Relaxed structures from a DFT study of an As dangling bond (backed by one Al, one Ga and one In) near the interface of Al2O3 on As-terminated In0.5Ga0.5As(001)

They can include metastable forms and reference structures, such as a clean host or a free molecule. Learned potentials proposed many of the starting structures, and made any amorphous part.

A reaction's end (Al58As56FGa24H4In24O81, net moment 1 μB), relaxed in HSE06:
248
Lattice="11.849 0 0 0 11.7451 0 -0.5169 -0.4714 31.2563" pbc="T T T"
As 0.885 0.691 0.238
As 7.972 2.079 0.206
As 4.174 4.728 0.236
As 8.129 7.765 0.275
As 10.674 4.853 0.423
H 5.274 5.762 0.413
As 0.683 6.516 0.522
As 9.62 9.706 0.635
As 3.444 9.321 0.66
In 5.796 8.742 1.543
In 11.82 2.753 1.551
Ga 2.654 11.467 1.595
Ga 8.543 0.018 1.723
In 5.752 2.932 1.657
Ga 2.645 5.731 1.91
Ga 9.019 5.945 1.867
In 11.71 8.628 1.883
As 4.135 1.304 2.989
As 10.105 1.391 3.099
As 7.403 4.409 3.098
As 4.218 7.202 3.179
As 7.275 10.182 3.189
As 1.437 4.112 3.284
As 1.412 10.137 3.306
As 10.164 7.296 3.507
Ga 8.716 2.836 4.563
In 5.684 11.671 4.62
Ga 2.879 2.721 4.654
In 5.745 5.72 4.674
Ga 2.837 8.645 4.666
In 11.61 11.628 4.654
In 11.747 5.648 4.756
Ga 8.678 8.76 4.753
As 1.454 1.29 6.108
As 7.349 1.365 6.063
As 4.209 4.198 6.142
As 10.062 4.229 6.142
As 1.485 7.182 6.15
As 7.32 7.222 6.142
As 4.166 10.156 6.127
As 10.077 10.183 6.189
Ga 8.71 -0.079 7.577
In 5.802 2.775 7.63
In 11.717 2.777 7.57
Ga 2.835 5.697 7.573
Ga 8.711 5.748 7.581
In 5.764 8.706 7.613
In 11.711 8.662 7.593
Ga 2.8 11.588 7.607
As 10.116 1.326 9.046
As 1.45 4.261 9.038
As 4.197 7.164 9.029
As 4.188 1.303 9.082
As 7.376 4.278 9.085
As 10.088 7.205 9.053
As 1.453 10.123 9.085
As 7.368 10.194 9.053
In -0.141 -0.128 10.533
Ga 2.818 2.803 10.504
Ga 8.776 2.799 10.504
In 11.658 5.689 10.496
Ga 2.847 8.613 10.492
Ga 8.742 8.727 10.501
In 5.808 -0.121 10.58
In 5.749 5.725 10.552
As 1.442 7.134 11.913
As 7.359 7.245 11.948
As 1.43 1.393 11.979
As 7.414 1.397 12.022
As 4.19 4.216 12.031
As 10.132 4.195 12.02
As 4.249 10.051 11.956
As 10.116 10.166 12.011
Ga 2.877 -0.136 13.262
Ga 8.7 5.723 13.325
Ga 2.718 5.639 13.423
In -0.073 8.652 13.368
Ga 8.812 -0.026 13.487
In 5.826 8.643 13.547
In -0.135 2.78 13.605
In 5.853 2.844 13.566
As 10.173 7.056 14.745
As 1.442 10.283 14.71
As 4.293 1.151 14.786
As 4.035 7.144 14.825
As 7.511 10.203 14.937
As 7.396 4.471 15.015
As 1.476 4.203 15.119
As 10.137 1.351 15.173
Ga 9.331 8.932 16.017
Ga 2.858 8.897 16.134
Ga 2.879 2.425 16.347
In 5.481 5.698 16.436
In 5.819 -0.224 16.497
Ga 8.704 2.96 16.518
In -0.207 5.751 16.488
In -0.01 -0.205 16.556
H 7.182 8.43 16.881
As 0.873 7.965 17.408
As 2.188 0.511 17.747
As 6.934 1.847 17.744
As 4.593 3.558 17.675
As 6.064 7.915 17.77
As 10.808 9.454 17.867
As 4.405 9.747 17.858
As 10.027 4.577 18.25
F 8.112 10.272 18.418
H 1.263 7.725 18.85
Al 3.049 3.942 19.436
O 9.809 -0.17 19.791
O 1.461 4.699 19.763
O 0.043 2.061 19.858
Al -0.119 3.836 19.882
O 6.895 5.905 19.881
Al 1.562 1.065 20.013
Al 8.657 5.745 20.002
Al 7.428 1.811 20.127
Al 6.885 7.853 20.074
Al 8.356 10.647 20.086
Al 10.411 1.247 20.395
O 8.756 7.516 20.43
O 6.856 9.555 20.449
O 4.544 0.301 20.474
O 2.796 2.444 20.473
O 9.079 2.457 20.465
O 3.844 5.144 20.564
O 7.22 0.181 20.76
O 6.034 2.762 20.797
Al 5.717 10.844 20.815
Al 4.453 1.91 20.895
Al 5.486 5.701 20.915
Al 2.165 5.844 21.063
O 1.053 -0.081 21.226
O 5.433 7.446 21.208
O 2.634 7.53 21.43
O 11.208 3.834 21.629
O 8.788 4.955 21.609
O 0.411 6.366 21.608
Al 9.734 8.333 21.743
O 9.118 9.988 21.745
O -0.356 8.856 21.836
Al 9.341 3.306 22.063
Al 4.134 8.312 22.075
O 4.707 10.024 22.112
O 10.437 1.066 22.221
Al 0.597 10.399 22.288
O 6.252 5.077 22.427
Al 1.054 7.86 22.377
Al 6.175 3.279 22.537
O 4.336 2.675 22.57
O 2.029 4.811 22.552
O 7.809 2.513 22.694
Al 0.213 4.995 22.669
Al 9.717 11.234 22.812
Al 7.905 5.821 22.905
Al 2.737 3.308 22.985
O 9.081 7.207 23.027
O 1.875 9.436 23.009
Al 11.415 2.026 23.363
O 1.259 2.49 23.391
O 11.268 10.841 23.627
Al 4.763 10.982 23.639
O 5.88 0.776 23.725
O 10.115 3.145 23.745
O 4.035 7.722 23.777
O 8.478 -0.083 23.974
Al 7.497 1.403 24.027
O 1.2 7.361 24.094
O 3.54 0.529 24.191
O -0.358 5.216 24.348
O 6.074 3.202 24.365
O 8.3 4.829 24.358
O 6.113 10.03 24.411
Al 4.641 1.947 24.505
O 6.959 6.814 24.457
Al 2.519 8.621 24.563
O 3.207 3.288 24.743
Al 8.695 7.5 24.77
Al 5.252 7.151 24.896
O 8.951 9.163 24.898
O 3.729 9.973 24.875
O -0.076 1.389 24.988
Al 9.941 4.465 25.004
Al 7.747 10.335 24.979
Al 6.631 4.77 25.089
Al -0.236 -0.322 25.27
Al 1.478 2.333 25.303
Al 0.786 6.188 25.34
O 4.979 5.459 25.357
Al 2.967 -0.323 25.703
O 7.91 1.656 25.779
O 1.255 10.702 25.84
Al 3.521 4.6 25.926
O 2.398 5.887 25.995
O 9.624 6.616 25.959
Al 5.311 9.865 26.03
O 4.934 1.963 26.31
O 0.952 3.603 26.335
O 2.189 8.431 26.322
O 10.29 0.026 26.44
O 2.422 1.248 26.356
O 5.268 8.109 26.382
O 9.839 3.478 26.48
Al 9.539 1.682 26.578
O 7.054 10.293 26.62
Al 6.568 2.387 26.706
O 6.815 4.152 26.731
O 0.267 6.728 26.946
O 4.357 11.083 26.921
O 11.089 9.198 27.246
Al 10.51 7.49 27.257
Al 1.071 9.525 27.314
O 3.459 3.816 27.538
Al 2.101 6.983 27.512
Al 3.487 1.991 27.592
Al 10.603 10.796 27.928
Al 1.086 3.611 28.057
Al 5.161 7.611 28.105
Al 7.691 9.974 28.235
Al 9.667 3.69 28.315
Al 6.734 4.849 28.349
O 3.792 6.508 28.282
O 8.43 8.4 28.279
O 0.446 11.081 28.343
O 9.376 1.903 28.355
O 6.901 2.004 28.369
O 6.553 6.582 28.476
O 1.839 2.084 28.686
O 11.325 4.066 28.738
O 1.742 8.449 28.661
O 9.042 11.074 28.691
Al 4.741 11.184 28.68
O 8.434 4.894 28.79
O 1.647 5.263 28.76
O 4.672 9.145 28.845
O 4.462 1.302 28.94
O 10.315 6.72 28.866
Al 3.582 4.877 29.028
O 6.549 11.125 29.033
Al 8.424 6.836 29.123
Al 7.988 0.772 29.154
O 5.423 4.072 29.22
O 2.956 11.028 29.23
Al 1.513 0.408 29.36
Al -0.119 5.697 29.387
Al 3.013 9.269 29.605
Al 5.701 2.333 29.662
H 9.523 9.431 30.46

A reaction's end (Al58As56FGa24H3In24O81), relaxed in HSE06:
247
Lattice="11.849 0 0 0 11.7451 0 -0.5169 -0.4714 31.2563" pbc="T T T"
As 0.879 0.7 0.224
As 7.97 2.082 0.194
As 4.172 4.742 0.236
As 8.118 7.77 0.266
As 10.663 4.864 0.428
H 5.274 5.773 0.416
As 0.674 6.525 0.535
As 3.426 9.323 0.646
As 9.604 9.712 0.636
In 5.777 8.751 1.546
In 11.807 2.758 1.55
Ga 2.639 11.471 1.59
Ga 8.528 0.027 1.725
In 5.745 2.939 1.657
Ga 2.64 5.74 1.916
Ga 9.005 5.957 1.87
In 11.692 8.639 1.892
As 4.119 1.313 2.988
As 10.089 1.402 3.105
As 7.39 4.42 3.102
As 4.203 7.215 3.19
As 7.255 10.194 3.191
As 1.422 4.121 3.286
As 1.399 10.15 3.31
As 10.144 7.307 3.515
In 5.663 -0.063 4.627
Ga 8.698 2.848 4.574
Ga 2.862 2.731 4.66
In 5.732 5.731 4.683
Ga 2.817 8.657 4.68
In 11.593 11.639 4.664
In 11.731 5.658 4.762
Ga 8.654 8.774 4.762
As 1.433 1.306 6.119
As 7.322 1.381 6.075
As 4.144 10.171 6.141
As 4.19 4.212 6.15
As 10.041 4.247 6.153
As 1.46 7.196 6.164
As 7.296 7.24 6.157
As 10.053 10.197 6.198
Ga 8.681 -0.064 7.589
In 11.693 2.793 7.583
Ga 2.814 5.709 7.586
Ga 8.694 5.772 7.598
In 5.733 8.718 7.635
In 11.679 8.674 7.611
Ga 2.773 11.601 7.623
In 5.775 2.792 7.651
As 4.152 1.321 9.103
As 10.087 1.345 9.055
As 1.426 4.277 9.052
As 7.351 4.308 9.097
As 4.154 7.185 9.055
As 10.066 7.221 9.088
As 1.418 10.14 9.101
As 7.345 10.204 9.07
In 11.668 -0.114 10.548
Ga 2.774 2.815 10.534
Ga 8.756 2.833 10.511
In 11.66 5.715 10.527
Ga 2.788 8.621 10.528
Ga 8.712 8.746 10.54
In 5.773 -0.115 10.589
In 5.731 5.763 10.568
As 1.365 1.41 12.019
As 7.393 1.417 12.003
As 10.132 4.213 12.038
As 4.149 4.255 12.032
As 1.383 7.175 11.999
As 7.322 7.276 11.991
As 4.199 10.064 11.965
As 10.097 10.188 12.047
Ga 2.79 -0.159 13.271
Ga 8.733 5.771 13.33
Ga 8.771 0.002 13.49
In 5.807 2.85 13.514
Ga 2.708 5.673 13.463
In -0.171 8.662 13.495
In 5.778 8.699 13.59
In -0.185 2.796 13.683
As 4.229 1.176 14.732
As 1.435 10.257 14.796
As 7.386 4.455 14.929
As 4.026 7.155 14.897
As 9.999 7.161 14.865
As 7.454 10.292 14.919
As 10.058 1.357 15.244
As 1.456 4.254 15.165
Ga 2.856 2.425 16.308
Ga 2.891 8.899 16.263
In 5.718 -0.191 16.432
In 5.718 5.865 16.399
Ga 8.821 8.81 16.354
Ga 8.605 3.014 16.518
In 11.568 5.816 16.466
In -0.083 -0.24 16.606
As 0.802 7.995 17.476
As 4.711 3.617 17.558
As 6.636 8.017 17.554
As 2.173 0.53 17.724
As 6.652 2 17.76
As 10.693 9.46 17.914
As 4.702 9.608 17.856
As 10.035 4.561 18.241
F 8.001 10.694 18.355
H 1.138 7.682 18.919
Al 3.152 3.869 19.452
O 1.551 4.65 19.687
O 9.865 -0.175 19.836
O 0.065 2.062 19.846
Al -0.067 3.836 19.841
O 6.928 5.877 19.831
Al 1.573 1.05 19.995
Al 8.689 5.731 19.987
Al 6.941 7.837 19.974
Al 7.386 1.838 20.144
Al 8.374 10.692 20.054
Al 10.423 1.277 20.389
O 9.057 2.455 20.432
O 8.792 7.492 20.421
O 6.931 9.546 20.365
O 4.547 0.262 20.477
O 2.842 2.404 20.467
O 3.898 5.124 20.524
O 7.215 0.194 20.737
Al 5.737 10.798 20.736
O 5.993 2.763 20.82
Al 5.532 5.704 20.874
Al 4.454 1.842 20.978
Al 2.21 5.824 21.009
O 5.48 7.45 21.131
O 1.074 -0.083 21.216
O 2.684 7.508 21.391
O 0.46 6.355 21.537
O 11.233 3.844 21.586
O 8.801 4.951 21.6
Al 9.751 8.339 21.719
O 9.127 9.99 21.737
O -0.333 8.844 21.822
Al 9.354 3.305 22.046
Al 4.187 8.291 22.032
O 4.769 9.995 22.08
O 10.434 1.115 22.217
Al 1.096 7.851 22.323
Al 0.614 10.39 22.267
O 6.266 5.09 22.405
Al 6.18 3.298 22.548
O 2.051 4.793 22.501
O 4.331 2.663 22.605
Al 0.234 5.006 22.627
O 7.814 2.517 22.673
Al 9.735 11.253 22.773
Al 7.921 5.831 22.889
Al 2.74 3.314 23.019
O 9.106 7.211 23.014
O 1.903 9.428 22.97
Al 11.414 2.052 23.375
O 1.265 2.489 23.412
O 11.287 10.865 23.594
Al 4.797 10.971 23.606
O 5.9 0.78 23.706
O 10.126 3.189 23.727
O 4.076 7.715 23.74
O 8.503 -0.085 23.954
Al 7.518 1.398 24.008
O 1.249 7.34 24.038
O 3.564 0.518 24.169
O 8.304 4.837 24.345
O -0.326 5.228 24.311
O 6.083 3.212 24.363
O 6.982 6.832 24.44
O 6.143 10.031 24.395
Al 4.655 1.94 24.5
Al 2.551 8.613 24.52
O 3.216 3.296 24.76
Al 8.716 7.498 24.753
O 3.754 9.966 24.844
Al 5.279 7.158 24.88
O 8.979 9.154 24.919
O -0.103 1.407 25.003
Al 9.956 4.518 25.002
Al 7.779 10.334 24.969
Al 6.651 4.77 25.092
Al -0.235 -0.318 25.249
Al 1.472 2.335 25.318
Al 0.821 6.193 25.301
O 5.006 5.468 25.355
Al 2.983 -0.331 25.676
O 7.931 1.661 25.756
O 1.263 10.709 25.81
Al 3.552 4.606 25.932
O 9.653 6.577 25.922
O 2.422 5.884 25.977
Al 5.333 9.868 26.01
O 2.436 1.242 26.338
O 4.95 1.957 26.301
O 0.95 3.605 26.343
O 2.197 8.43 26.279
O 10.289 0.009 26.421
O 5.282 8.113 26.369
Al 9.568 1.688 26.548
O 9.852 3.494 26.461
O 7.071 10.3 26.605
Al 6.588 2.38 26.693
O 6.828 4.147 26.73
O 0.289 6.729 26.903
O 4.365 11.074 26.903
Al 10.537 7.471 27.229
O 11.101 9.185 27.224
Al 1.081 9.525 27.28
O 3.475 3.814 27.536
Al 2.112 6.987 27.484
Al 3.496 1.988 27.582
Al 10.61 10.783 27.908
Al 1.087 3.61 28.062
Al 5.169 7.609 28.092
Al 7.702 9.972 28.223
O 9.391 1.901 28.327
Al 9.675 3.691 28.294
Al 6.742 4.844 28.348
O 3.798 6.505 28.265
O 8.434 8.395 28.265
O 0.453 11.075 28.319
O 6.915 1.999 28.357
O 6.558 6.578 28.466
O 1.757 8.451 28.626
O 1.847 2.079 28.672
O 11.327 4.057 28.747
O 9.055 11.068 28.681
Al 4.749 11.179 28.665
O 8.444 4.894 28.781
O 1.648 5.259 28.76
O 10.332 6.713 28.842
O 4.678 9.142 28.835
O 4.473 1.296 28.925
Al 3.585 4.879 29.026
O 6.558 11.12 29.019
Al 8.004 0.77 29.139
Al 8.434 6.835 29.113
O 5.434 4.066 29.221
O 2.962 11.028 29.215
Al 1.516 0.402 29.344
Al -0.118 5.686 29.405
Al 3.016 9.269 29.589
Al 5.713 2.324 29.65
H 9.509 9.446 30.463
